Relaxed point defects in Ag4Ru4O13 (F-43m)

Each is one defect in a periodic cell, named by the atoms that it adds and removes. Nearby atoms may have rearranged, and its site needn't be the most stable one. Unless it was free, the lattice is the bulk crystal's, which may come from another functional.

One O vacancy (Ag16O51Ru16, net moment 17.7 μB), relaxed in r2SCAN:
83
Lattice="-0.0173 0.0173 10.1104 10.1104 0.0173 -0.0173 0.0173 10.1104 0.0173" pbc="T T T"
O 0.032 1.848 0.032
O 8.279 10.096 0.032
O 5.123 3.077 0.072
O 7.05 5.004 0.072
O 0.128 8.044 0.128
O 2.084 9.999 0.128
O 2.516 2.54 0.481
O 7.588 7.611 0.481
Ru 3.781 3.835 1.236
Ru 6.293 6.347 1.236
Ru 1.286 1.247 1.286
Ag 6.368 1.303 1.274
Ag 8.825 3.759 1.274
Ag 1.253 6.291 1.253
Ru 8.881 8.842 1.286
Ag 3.837 8.875 1.253
O 4.973 5.155 1.967
O 0.128 9.999 2.084
O 2.392 4.626 2.392
O 5.502 7.735 2.392
O 0.481 2.54 2.516
O 7.588 9.647 2.516
O 2.562 0.728 2.562
O 4.518 2.664 2.57
O 7.464 5.609 2.57
O 9.4 7.566 2.562
O 5.106 0.13 3.165
O 9.998 5.022 3.165
Ag 6.694 3.434 3.407
Ag 3.421 6.707 3.421
Ag 8.852 1.276 3.796
Ru 3.818 1.376 3.818
Ru 1.236 3.835 3.781
Ru 8.752 6.31 3.818
Ag 1.253 8.875 3.837
Ru 6.293 8.892 3.781
O 2.57 2.664 4.518
O 7.464 7.557 4.518
O 1.967 5.155 4.973
O 4.973 8.161 4.973
O 10.094 0.033 5.077
O 3.165 0.13 5.106
O 5.088 2.029 5.088
O 0.072 3.077 5.123
O 8.099 5.039 5.088
O 9.998 6.963 5.106
O 7.05 10.055 5.123
O 2.392 7.735 5.502
O 7.597 2.531 5.558
Ru 6.317 1.277 6.317
Ru 8.851 3.81 6.317
Ru 1.236 6.347 6.293
Ru 3.781 8.892 6.293
Ag 1.274 1.303 6.368
Ag 8.825 8.854 6.368
Ag 3.407 3.434 6.694
Ag 6.694 6.721 6.694
O 0.072 5.004 7.05
O 5.123 10.055 7.05
O 2.57 5.609 7.464
O 4.518 7.557 7.464
O 7.585 0.582 7.585
O 5.558 2.531 7.597
O 9.546 2.543 7.585
O 7.597 4.57 7.597
O 0.481 7.611 7.588
O 2.516 9.647 7.588
O 5.088 5.039 8.099
O 0.032 10.096 8.279
Ru 8.845 1.283 8.845
Ag 1.274 3.759 8.825
Ru 3.818 6.31 8.752
Ag 6.368 8.854 8.825
Ag 3.796 1.276 8.852
Ru 6.317 3.81 8.851
Ag 8.852 6.331 8.852
Ru 1.286 8.842 8.881
O 2.562 7.566 9.4
O 7.585 2.543 9.546
O 3.165 5.022 9.998
O 5.106 6.963 9.998
O 5.077 0.033 10.094
O 10.094 5.051 10.094
